Relaxed structures: W3Rh on amorphous ZrO2

The learned potential PET-MAD made the oxide and the electrode by melting and quenching. DFT then relaxed the atoms toward forces of 0.1 eV/Å.

A periodic stack of oxide and electrode (O84Rh20W59Zr42), relaxed in r2SCAN:
205
Lattice="10.5 0 0 0 10.5 0 0 0 25.698" pbc="T T T"
Zr 2.299 7.958 0.071
Zr 2.017 2.598 0.207
Zr 7.919 2.759 0.24
Zr 9.932 0.162 0.328
O 1.034 9.485 0.607
Zr 9.861 5.603 0.671
O 3.323 4.04 0.778
O 6.039 9.851 0.754
O 3.427 1.159 0.903
O 3.694 6.556 0.958
O 1.091 6.648 1.07
O 6.378 7.191 1.317
O 0.85 4.058 1.42
O 3.425 9.064 1.352
O 8.547 4.282 1.489
O 0.955 1.436 1.629
O 6.519 2.008 1.626
O 8.745 9.373 1.597
O 8.892 1.41 1.776
O 5.678 4.67 1.918
O 9.111 6.746 2.127
Zr 2.388 5.329 2.159
Zr 7.227 0.118 2.295
Zr 4.748 7.87 2.346
Zr 2.246 10.485 2.285
Zr 7.359 5.798 2.764
Zr 10.381 2.683 3.056
Zr 5.772 3.094 3.189
Zr 9.53 8.352 3.345
O 0.827 9.351 3.325
O 5.821 9.273 3.442
O 3.027 7.039 3.459
O 4.101 1.931 3.652
O 10.492 4.509 3.82
O 5.574 6.614 3.793
O 2.878 4.53 3.937
O 3.245 9.78 3.938
O 6.594 1.236 3.977
O 7.336 4.184 4.02
O 1.484 1.889 4.204
O 8.317 9.75 4.205
O 8.043 7.104 4.296
Zr 4.796 0.305 4.656
O 9.426 1.932 4.702
O 0.203 7.325 4.737
O 5.04 4 5.019
Zr 2.003 8.337 4.995
Zr 4.076 5.885 5.206
Zr 6.514 8.022 5.179
Zr 3.147 2.964 5.365
Zr 7.971 0.799 5.59
Zr 0.159 5.411 5.599
O 4.185 7.991 5.762
O 2.126 6.285 5.969
O 6.285 9.991 5.963
Zr 0.61 1.427 6.074
O 1.433 10.025 6.061
O 4.151 1.318 6.249
O 1.038 3.548 6.225
O 6.156 6.212 6.19
O 6.805 2.245 6.333
Zr 6.886 4.256 6.287
O 8.87 4.973 6.427
O 9.496 0.476 6.877
W 3.978 8.18 7.814
W 5.454 1.848 7.935
Rh 3.938 4.17 7.853
W 6.12 9.565 7.926
Rh 2.741 1.711 8.046
W 2.17 6.148 8.012
W 6.624 6.92 8.035
W 1.817 9.492 7.975
W 1.113 3.796 8.314
W 8.956 5.435 8.402
W 9.724 0.278 8.821
W 0.114 7.641 8.812
W 6.969 3.928 9.323
W 8.296 8.705 9.305
W 4.802 5.846 9.46
W 7.135 0.834 9.707
W 3.796 10.427 9.68
W 9.58 2.744 9.81
W 4.843 2.576 10.223
W 1.485 1.792 10.29
W 2.619 7.61 10.288
W 5.426 8.591 10.3
W 0.491 5.476 10.363
Rh 2.899 4.467 10.501
Rh 1.113 9.707 10.546
W 7.145 6.561 10.584
W 8.717 4.616 11.44
W 9.628 7.505 11.447
Rh 7.405 2.335 11.636
W 9.408 0.183 11.654
Rh 7.446 9.007 11.804
Rh 5.439 0.39 11.855
Rh 5.934 4.49 11.928
W 4.529 6.739 12.095
Rh 3.327 1.848 12.259
W 0.954 3.592 12.303
W 3.259 9.327 12.408
W 2.006 6.369 12.667
Rh 1.143 0.653 12.81
W 3.443 4.123 13.065
W 7.384 6.59 13.187
W 0.766 8.693 13.171
Rh 9.527 2.374 13.294
W 10.091 5.772 13.443
W 7.513 0.514 13.461
W 5.634 8.608 13.685
Rh 5.841 2.499 13.938
Rh 7.843 4.225 14.022
W 8.751 8.518 14.125
W 5.24 5.464 14.338
W 4.212 0.611 14.438
W 1.749 2.271 14.728
W 3.402 7.622 14.691
W 9.948 0.16 14.952
Rh 2.247 5.159 15.209
W 1.975 9.905 15.339
W 0.501 7.383 15.441
W 4.057 3.202 15.582
W 10.31 4.077 15.616
W 8.09 2.246 15.689
Rh 8.566 6.059 15.729
W 6.884 10.094 15.663
Rh 6.226 7.301 15.991
Rh 4.425 9.375 16.338
W 6.406 4.382 16.454
W 8.958 8.514 16.841
W 0.229 1.671 16.857
W 5.825 1.572 17.037
W 4.215 5.81 16.98
W 3.01 1.094 17.163
Rh 2.359 7.603 17.255
W 2.085 3.687 17.452
Rh 8.493 0.443 17.646
Rh 8.68 4.051 17.62
W 0.055 6.109 17.621
W 0.7 9.633 17.607
W 6.491 9.009 17.94
W 7.727 6.655 18.17
W 4.538 3.517 18.312
O 3.929 6.931 18.698
O 3.429 0.424 19.101
O 5.901 1.749 19.072
O 1.686 3.656 19.509
Zr 3.319 8.85 19.514
O 5.398 9.352 19.62
O 1.197 9.718 19.616
O 0.479 5.981 19.747
Zr 1.752 1.53 19.798
O 10.224 1.942 19.825
O 8.18 3.519 19.752
Zr 2.716 5.596 19.798
Zr 10.186 4.031 19.896
O 4.646 4.619 20.04
Zr 8.113 1.433 20.097
O 7.64 6.389 20.157
Zr 6.6 4.603 20.479
Zr 0.255 7.957 20.453
O 3.549 2.296 20.748
Zr 5.022 0.839 20.777
O 2.35 7.468 20.782
Zr 6.932 8.387 20.752
O 8.998 8.889 20.847
O 6.935 10.483 21.247
O 6.455 2.635 21.329
O 5.277 7.451 21.534
O 3.504 9.866 21.587
O 2.544 4.777 21.808
O 9.138 1.116 21.997
O 1.459 1.655 22.01
O 10.233 4.045 21.963
O 10.18 6.69 22.244
O 0.586 9.113 22.261
O 7.012 4.969 22.443
Zr 3.139 2.919 22.667
Zr 9.158 9.77 22.745
O 4.793 1.499 22.875
Zr 1.965 10.379 22.939
Zr 1.152 5.503 23.043
O 7.776 8.005 22.956
Zr 4.326 7.913 23.145
Zr 10.164 2.428 23.289
Zr 6.296 3.04 23.33
Zr 8.492 6.121 23.288
O 8.274 2.875 23.802
O 4.488 4.005 23.894
O 5.567 9.363 23.941
O 0.16 0.348 23.994
O 1.546 3.586 23.991
O 2.483 6.827 23.973
O 2.789 1.446 24.264
O 3.073 9.319 24.318
O 10.075 5.191 24.389
O 5.413 6.867 24.503
O 8.448 9.856 24.747
O 6.288 1.689 24.902
Zr 4.7 0.486 24.966
O 6.777 4.331 25.153
O 8.416 6.836 25.211
Zr 6.976 8.376 25.225
O 10.026 2.271 25.4
Zr 5.02 5.133 25.624

A periodic stack of oxide and electrode (O84Rh20W59Zr42), relaxed in r2SCAN:
205
Lattice="10.5 0 0 0 10.5 0 0 0 26.4015" pbc="T T T"
Zr 7.798 2.135 0.215
Zr 6.182 8.683 0.224
Zr 3.828 0.297 0.357
O 3.726 8.449 0.369
Zr 3.433 3.596 0.806
O 10.473 5.471 0.899
O 7.19 4.01 0.951
O 1.55 2.853 1.167
Zr 9.619 7.179 1.166
O 2.015 0.017 1.283
O 5.626 6.935 1.26
O 7.909 8.764 1.334
O 5.543 10.281 1.344
O 9.511 2.94 1.37
O 4.315 1.976 1.723
O 1.385 7.728 1.728
O 10.213 0.242 1.982
Zr 3.329 7.26 2.022
O 3.692 5.136 2.126
O 7.567 1.474 2.195
O 8.37 5.953 2.516
Zr 8.333 10.07 2.744
Zr 0.599 2.187 2.763
Zr 8.119 3.912 2.829
Zr 1.126 9.353 2.941
O 9.687 8.236 3.113
O 3.272 8.915 3.242
Zr 5.653 1.329 3.263
O 6.27 3.354 3.564
O 2.253 3.208 3.764
O 6.602 10.071 3.792
O 9.804 3.221 3.914
O 2.544 6.508 3.936
O 1.259 0.743 4.085
Zr 3.575 4.849 4.236
Zr 8.642 6.781 4.335
O 4.048 0.83 4.465
O 9.092 10.324 4.698
O 8.038 4.831 4.839
O 5.324 5.628 4.931
O 1.248 8.844 5.009
O 10.295 6.042 5.158
Zr 3.49 9.496 5.232
O 7.339 7.898 5.298
O 6.606 1.607 5.364
Zr 2.691 2.136 5.455
O 4.349 3.298 5.615
Zr 6.399 3.685 5.724
Zr 1.549 6.859 5.824
Zr 9.954 4.046 5.938
Zr 7.282 10.261 5.855
Zr 0.202 0.115 5.96
O 2.207 4.848 5.967
O 3.624 7.537 6.078
O 0.633 2.301 6.162
O 5.364 9.424 6.169
O 2.334 0.258 6.34
Zr 5.721 7.096 6.379
O 8.317 3.155 6.734
O 6.448 5.279 7.212
O 8.83 0.113 7.314
W 2.147 4.98 8.007
Rh 3.775 2.546 8.124
W 3.141 7.722 8.132
W 5.278 9.819 8.195
W 0.922 2.66 8.339
Rh 7.698 8.209 8.369
W 2.417 10.488 8.352
W 8.728 3.286 8.643
W 10.155 5.677 8.621
Rh 0.693 8.104 8.574
W 10.339 0.306 8.743
Rh 4.708 5.261 8.698
W 7.479 5.738 8.944
W 7.482 0.72 8.979
W 5.441 7.519 9.533
Rh 6.209 3.226 9.554
W 4.758 1.193 10.107
W 3.293 3.899 10.334
Rh 9.017 9.153 10.325
W 2.66 6.546 10.425
W 3.486 9.271 10.377
W 2.054 1.528 10.575
W 0.702 4.163 10.584
Rh 9.715 1.915 10.678
W 6.461 9.732 10.821
W 10.154 6.933 10.872
W 0.883 9.747 10.915
W 8.613 4.544 11.192
W 7.437 7.268 11.412
W 7.207 2.068 11.601
W 5.96 4.996 11.651
W 4.823 7.886 12.099
W 4.604 2.667 12.34
W 8.61 0.044 12.354
Rh 2.061 7.985 12.506
Rh 2.857 0.079 12.641
W 3.419 5.572 12.767
Rh 5.331 0.119 12.896
Rh 2.038 3.161 12.904
W 0.662 5.613 12.887
Rh 0.422 0.868 12.969
W 9.999 8.43 13.237
W 9.78 3.136 13.269
W 8.603 6.125 13.467
W 7.251 3.796 13.9
W 5.946 6.47 13.948
W 7.052 8.963 13.982
W 7.114 1.243 14.26
W 4.625 4.093 14.549
W 3.845 8.364 14.463
W 3.433 1.693 14.735
W 1.701 9.942 14.85
Rh 9.416 10.351 14.987
W 1.064 7.192 15.097
W 1.684 4.536 15.246
W 0.745 2.065 15.396
W 9.627 4.832 15.502
Rh 8.762 7.693 15.7
Rh 3.868 6.091 15.904
W 4.996 10.491 15.921
W 8.725 2.415 16.176
W 5.993 2.572 16.207
W 5.96 7.93 16.202
W 6.96 5.421 16.308
W 7.553 10.248 16.718
Rh 3.229 3.301 16.869
W 3.155 8.62 16.975
W 0.416 8.791 16.961
Rh 2.413 0.709 17.064
Rh 10.115 0.654 17.491
W 0.597 4.082 17.689
W 2.059 6.314 17.785
W 9.952 6.444 17.754
W 5.204 4.356 17.903
Rh 8.263 3.918 17.96
Rh 5.68 1.328 18.32
W 4.973 6.911 18.305
W 7.576 8.172 18.289
W 5.17 9.371 18.576
O 9.255 6.782 19.617
Zr 8.003 0.571 19.657
O 0.795 3.987 19.73
O 2.691 6.121 19.664
O 5.133 4.252 19.835
O 8.478 2.758 19.864
O 7.922 9.089 20.095
O 4.339 9.737 20.34
O 6.179 1.531 20.515
Zr 0.67 6.122 20.482
O 9.97 0.642 20.62
O 3.057 2.609 20.631
Zr 6.818 3.607 20.792
Zr 3.542 7.91 20.883
Zr 10.146 2.951 21.018
O 1.488 8.191 20.955
Zr 4.171 1.104 21.104
Zr 3.584 4.39 21.34
Zr 8.143 7.367 21.318
O 4.593 6.31 21.481
O 7.198 5.487 21.6
O 9.846 4.953 21.671
Zr 0.5 9.839 21.783
O 1.945 5.444 21.994
O 2.267 0.31 22.127
O 9.722 8.233 22.246
O 5.312 3.707 22.309
O 6.566 8.231 22.323
O 8.339 2.98 22.433
O 0.341 2.102 22.745
O 7.74 0.385 22.843
O 4.157 8.691 22.854
O 4.729 1.123 23.058
Zr 5.793 6.414 23.152
O 3.009 3.412 23.366
O 8.224 6.72 23.445
Zr 8.687 4.731 23.498
Zr 6.089 9.94 23.453
Zr 9.127 1.44 23.834
Zr 2.221 1.536 23.841
O 10.314 10.125 23.803
Zr 1.964 5.486 24.048
O 3.881 6.116 23.973
Zr 5.103 3.068 24.289
O 6.657 4.794 24.291
O 10.469 5.04 24.415
O 1.659 7.435 24.392
Zr 9.143 8.288 24.39
Zr 3.483 8.195 24.683
O 7.479 9.187 24.891
O 6.515 1.891 25.089
O 8.889 3.225 25.089
O 5.662 7.306 25.051
O 2.34 10.217 25.078
O 0.747 1.846 25.226
O 4.998 9.872 25.196
O 3.627 2.004 25.518
O 2.151 4.532 25.832
O 9.025 0.724 25.865
O 4.871 4.295 25.966
O 8.224 6.704 26.073
O 10.218 8.605 26.11
Zr 0.195 3.85 26.228
Zr 0.523 10.496 26.185
Zr 6.454 5.627 26.352

A periodic stack of oxide and electrode (O84Rh20W59Zr42), relaxed in r2SCAN:
205
Lattice="10.5 0 0 0 10.5 0 0 0 26.122" pbc="T T T"
Zr 1.249 5.616 0.091
Zr 3.441 8.566 0.106
Zr 7.62 9.389 0.053
Zr 7.417 2.711 0.272
O 4.175 10.395 0.261
O 0.324 0.644 0.372
Zr 1.578 2.216 0.69
O 4.329 6.651 0.71
O 8.088 0.797 0.833
O 5.619 1.835 0.871
O 5.965 4.518 0.914
O 7.431 7.088 0.956
O 1.85 7.302 1.191
O 6.17 9.301 1.437
O 10.135 5.981 1.557
Zr 4.386 3.508 1.731
O 2.091 4.317 1.744
Zr 8.201 5.4 1.744
O 8.954 9.05 1.846
O 3.039 1.39 1.977
O 8.41 3.309 2.02
Zr 9.636 0.556 2.116
Zr 4.884 0.245 2.32
O 3.655 8.87 2.263
O 0.597 2.013 2.571
Zr 0.183 7.789 2.555
Zr 3.654 6.929 2.737
O 5.729 7.038 2.976
Zr 7.209 8.397 3.064
O 0.67 9.763 3.051
O 5.182 2.305 3.181
O 4.211 4.755 3.427
O 7.262 4.978 3.62
Zr 1.971 0.836 3.733
O 1.564 6.612 3.741
O 9.107 7.282 3.746
O 6.526 10.203 3.729
O 8.703 1.253 3.81
Zr 1.448 4.353 3.918
Zr 8.311 3.24 4.112
O 3.839 0.148 4.218
O 2.558 2.752 4.313
O 10.075 4.11 4.38
O 3.977 6.98 4.757
Zr 4.628 3.13 4.941
Zr 5.904 6.114 4.856
O 6.903 7.835 5.081
O 6.768 2.503 5.293
Zr 7.373 0.502 5.46
O 1.622 0.25 5.69
O 8.776 9.463 5.683
Zr 2.201 6.911 5.819
O 1.989 4.919 5.872
Zr 8.761 7.378 5.928
O 5.011 4.752 6.202
O 7.635 5.673 6.215
O 0.366 7.873 6.309
Zr 3.812 10.451 6.313
O 4.015 1.974 6.359
O 9.165 1.39 6.481
O 5.82 10.325 6.523
O 3.205 8.535 6.578
Zr 10.457 10.127 6.644
W 4.763 5.316 8.119
W 9.365 2.234 8.208
W 2.223 5.006 8.213
W 7.346 5.536 8.174
Rh 3.629 2.187 8.309
W 0.17 7.19 8.349
W 3.762 7.851 8.322
Rh 10.109 4.507 8.465
Rh 5.493 9.962 8.642
W 8.434 8.191 9.1
Rh 10.465 10.441 9.127
W 2.528 0.316 9.547
W 1.36 2.704 9.588
Rh 6.83 3.399 9.556
W 5.999 7.442 9.68
Rh 1.76 8.432 9.714
W 8.04 1.011 9.909
W 5.257 1.307 10.278
W 3.787 3.753 10.303
W 8.672 5.86 10.284
W 3.507 6.52 10.52
W 1.14 5.245 10.586
W 9.43 3.346 10.884
W 5.933 5.296 11.115
W 3.957 9.264 11.123
W 6.547 9.52 11.153
Rh 10.436 7.462 11.262
W 9.085 9.486 11.376
W 0.161 1.229 11.559
Rh 3.083 1.288 11.926
Rh 5.409 3.019 12.255
W 1.313 9.589 12.26
W 7.671 1.42 12.41
W 1.458 3.335 12.511
Rh 7.741 4.163 12.547
W 3.565 5.104 12.595
W 7.7 6.835 12.564
W 5.182 7.762 12.774
W 10.271 5.373 12.921
Rh 2.192 7.312 12.917
W 5.368 0.417 13.232
W 7.542 9.294 13.717
Rh 9.747 10.478 13.778
W 9.52 2.618 13.921
W 9.895 7.844 13.855
W 3.303 9.584 14.012
W 1.644 1.169 14.191
W 3.729 3 14.193
Rh 5.762 5.3 14.187
Rh 2.031 5.219 14.628
W 6.488 2.863 14.778
W 8.476 5.079 14.835
W 3.862 6.882 14.988
W 5.55 9 15.302
Rh 7.379 0.589 15.57
Rh 7.359 7.254 15.586
W 1.173 9.011 15.577
W 0.44 3.707 15.681
W 4.545 1.14 15.836
Rh 10.455 6.452 15.825
W 10.263 0.922 16.077
W 4.282 4.231 16.549
W 9.178 9.051 16.602
W 8.547 2.929 16.683
W 2.257 1.868 16.784
Rh 6.89 4.926 16.937
Rh 2.42 6.65 16.987
W 3.542 9.205 17.033
W 5.218 6.882 17.263
W 6.124 2.341 17.579
W 6.034 10.037 17.712
W 1.994 4.348 17.852
Rh 9.776 4.9 17.91
W 8.351 6.97 17.88
W 8.567 0.807 18.108
W 0.458 7.527 18.156
W 0.202 2.383 18.407
W 0.926 10.187 18.416
W 3.349 0.677 18.691
O 5.007 6.544 19.35
O 6.136 2.799 19.535
Zr 4.661 4.527 19.521
O 6.445 9.39 19.618
O 2.506 4.491 19.733
O 7.85 7.385 19.657
Zr 8.202 3.432 19.962
O 0.592 6.973 20.01
Zr 4.559 8.428 20.006
O 8.251 1.044 20.211
O 4.02 1.664 20.31
Zr 6.035 0.831 20.358
O 10.295 2.873 20.364
O 0.012 9.68 20.402
Zr 8.428 9.288 20.454
O 9.115 5.137 20.731
Zr 0.672 4.954 20.82
O 6.507 4.656 20.945
Zr 0.394 1.11 21.256
Zr 7.52 6.349 21.432
O 4.779 9.964 21.439
Zr 1.284 8.244 21.512
O 3.278 7.896 21.552
O 4.138 4.784 21.811
O 8.881 7.892 21.909
O 1.872 2.348 21.98
O 5.818 7.472 21.964
O 7.324 10.033 22.116
Zr 3.469 1.007 22.171
O 5.969 1.762 22.21
O 1.644 6.198 22.159
O 1.805 10.302 22.227
O 8.008 3.252 22.586
Zr 5.741 3.744 22.774
O 9.763 0.737 22.905
O 0.306 4.092 22.862
Zr 3.652 6.334 22.955
Zr 7.787 1.333 23.317
O 8.172 5.823 23.31
O 0.409 8.488 23.282
Zr 5.723 9.143 23.255
O 3.953 2.679 23.438
Zr 1.995 3.403 23.838
O 4.24 10.489 23.791
Zr 9.225 7.574 23.939
O 5.389 5.315 24.043
Zr 9.241 4.232 24.133
O 4.474 7.789 24.479
Zr 0.602 10.302 24.489
O 6.284 2.693 24.596
O 2.559 5.367 24.554
O 7.101 7.954 24.633
O 6.68 0.069 24.674
O 1.851 1.508 24.655
O 8.81 2.327 24.887
O 10.27 6.144 24.904
O 9.381 9.257 25.14
Zr 4.64 1.478 25.151
O 1.871 9.062 25.266
O 0.658 3.705 25.557
Zr 5.949 6.296 25.699
O 8.12 4.7 25.884
O 3.426 2.964 26.023

A periodic stack of oxide and electrode (O84Rh20W59Zr42), relaxed in r2SCAN:
205
Lattice="10.5 0 0 0 10.5 0 0 0 26.6159" pbc="T T T"
O 4.192 2.624 0.134
Zr 6.587 5.943 0.433
Zr 3.514 7.6 0.43
O 2.205 0.612 0.524
Zr 8.663 9.207 0.504
Zr 9.539 4.218 0.594
O 8.138 2.58 0.666
O 0.754 2.927 0.786
O 4.56 9.394 0.767
O 1.717 8.472 1.137
Zr 6.097 2.453 1.22
O 10.198 0.196 1.284
O 7.105 8.084 1.303
O 0.433 5.328 1.496
O 4.893 6.467 1.463
O 2.858 4.181 1.834
O 5.934 4.339 1.809
O 9.663 8.082 1.785
O 7.597 0.023 1.877
O 8.075 5.623 1.951
O 4.878 1.152 2.196
Zr 1.625 10.171 2.309
Zr 0.883 6.987 2.484
Zr 5.787 9.714 2.459
Zr 9.048 1.455 2.621
O 9.503 3.466 2.693
O 3.034 7.192 2.755
Zr 1.208 3.569 2.98
Zr 4.075 5.302 3
Zr 8.115 7.405 3.132
O 7.144 2.287 3.153
O 0.924 1.407 3.305
Zr 7.41 4.324 3.487
O 3.453 9.923 3.486
O 6.036 8.146 3.73
O 1.643 5.396 3.888
O 9.972 6.812 3.92
O 1.14 8.797 3.887
O 3.269 3.153 4.091
O 5.508 4.459 4.2
O 6.013 0.152 4.402
Zr 4.07 1.309 4.364
O 9.054 1.137 4.594
O 7.57 6.059 4.566
Zr 3.173 8.033 4.702
O 8.399 8.76 4.735
O 0.448 3.461 4.995
O 3.96 6.19 4.965
O 7.847 3.602 5.379
Zr 7.252 1.627 5.518
Zr 10.222 8.221 5.48
Zr 6.534 8.772 5.686
O 2.516 1.145 5.806
Zr 0.383 1.551 5.755
O 5.214 2.244 5.771
Zr 4.376 4.212 5.914
Zr 0.964 5.199 5.883
O 1.636 7.309 5.968
O 4.516 8.931 6.034
O 0.033 10.089 6.232
O 9.725 6.311 6.37
Zr 7.863 5.292 6.588
O 2.572 4.484 6.741
O 7.049 10.425 6.78
O 5.899 4.782 7.034
O 7.049 7.272 7.035
W 2.856 1.64 7.733
W 1.842 7.994 7.939
Rh 8.743 2.259 8.121
W 4.115 8.946 8.078
W 0.177 10.071 8.264
Rh 9.915 6.811 8.451
W 7.355 0.309 8.689
W 0.712 2.399 8.811
Rh 3.249 3.888 8.986
W 6.001 4.578 9.04
W 7.14 7.046 9.007
W 8.871 4.417 9.196
W 3.702 6.735 9.278
W 5.152 1.791 9.462
W 2.485 10.48 9.51
W 0.924 5.098 9.702
W 8.875 8.935 9.781
W 5.702 9.137 10.127
W 1.065 8.162 10.368
W 9.983 0.89 10.638
W 7.31 2.461 10.839
W 9.733 6.434 11.237
Rh 5.226 6.495 11.184
W 1.996 2.637 11.251
Rh 9.863 3.406 11.332
W 4.545 3.601 11.275
W 7.262 5.019 11.3
Rh 4.457 0.643 11.541
W 2.571 5.888 11.469
Rh 3.484 8.582 11.475
Rh 7.401 0.049 11.586
W 7.533 7.802 11.812
Rh 1.591 0.008 11.947
W 9.772 9.278 12.29
Rh 0.626 4.946 13.005
W 1.306 7.686 13.251
W 8.475 4.256 13.397
W 5.366 9.313 13.383
W 9.071 1.574 13.495
W 3.103 4.238 13.545
W 4.04 6.909 13.525
W 6.475 1.483 13.609
W 5.807 4.058 13.663
Rh 6.615 6.594 13.72
Rh 3.791 1.736 13.827
W 1.065 2.108 13.772
W 2.801 9.789 13.976
W 7.816 9.37 14.105
W 9.547 6.982 14.245
W 0.072 10.092 14.709
W 10.221 4.183 15.311
Rh 1.923 5.951 15.256
W 7.556 2.756 15.712
W 5.373 0.192 15.796
W 4.578 5.576 15.802
W 7.651 5.628 15.847
W 3.779 8.224 15.849
W 4.853 2.872 15.877
W 2.295 3.308 15.89
W 6.341 8.033 16.01
Rh 8.342 0.378 16.144
W 2.51 0.496 16.268
W 1.211 8.301 16.3
W 8.96 8.252 16.419
W 10.461 1.861 16.471
W 10.258 6.073 17.091
Rh 6.132 4.333 17.593
W 0.141 10.069 17.709
W 8.691 3.899 17.819
Rh 6.191 1.554 17.898
Rh 3.41 4.419 17.978
Rh 4.859 6.851 18.042
W 2.277 6.756 18.112
W 7.259 9.602 18.121
W 3.667 1.728 18.153
W 0.699 3.994 18.19
Rh 7.639 6.531 18.223
W 4.69 9.509 18.157
Rh 8.912 1.554 18.65
O 0.511 9.689 19.585
O 2.438 1.768 19.879
O 2.003 7.359 19.921
O 7.99 9.289 19.863
Zr 5.859 5.196 20.097
O 0.687 4.068 20.172
O 4.458 9.19 20.19
Zr 9.296 4.824 20.56
O 9.642 6.741 20.666
Zr 0.508 0.967 20.761
O 9.138 1.9 20.801
Zr 3.994 0.741 20.914
O 3.947 5.333 20.856
Zr 2.649 3.702 20.988
O 7.284 4.066 21.047
Zr 6.448 9.042 21.039
O 5.911 7.056 21.203
Zr 3.76 7.366 21.205
Zr 0.401 8.149 21.161
O 6.07 0.575 21.381
Zr 7.364 2.065 21.736
O 4.219 2.634 21.665
O 2.333 10.36 21.745
O 10.197 9.968 21.972
O 1.135 2.348 22.146
O 2.073 7.666 22.511
O 1.946 4.79 22.656
O 4.534 8.812 22.687
O 9.438 4.625 22.757
O 7.331 8.888 22.952
O 9.997 7.746 23.152
O 8.307 1.036 23.306
O 4.422 6.265 23.266
O 6.636 2.888 23.547
Zr 0.541 3.591 23.577
Zr 2.501 9.553 23.636
O 7.062 5.999 23.733
Zr 5.843 7.682 23.812
Zr 9.205 9.626 23.768
Zr 5.536 4.513 24.044
Zr 2.508 6.134 24.212
Zr 9.147 6.224 24.179
O 3.763 0.286 24.499
O 0.753 10.248 24.56
O 3.627 4.356 24.682
O 0.542 5.407 24.765
O 1.669 2.533 25.04
O 2.927 8.06 25.026
Zr 7.759 1.98 25.086
O 9.632 2.9 25.217
O 8.682 8.209 25.316
O 8.944 0.3 25.648
O 5.518 7.199 25.728
O 6.266 4.244 25.848
O 6.196 1.144 26.128
Zr 0.448 1.2 26.052
O 8.565 5.571 26.056
O 2.663 5.889 26.344
Zr 4.126 0.632 26.356
Zr 2.616 3.796 26.453
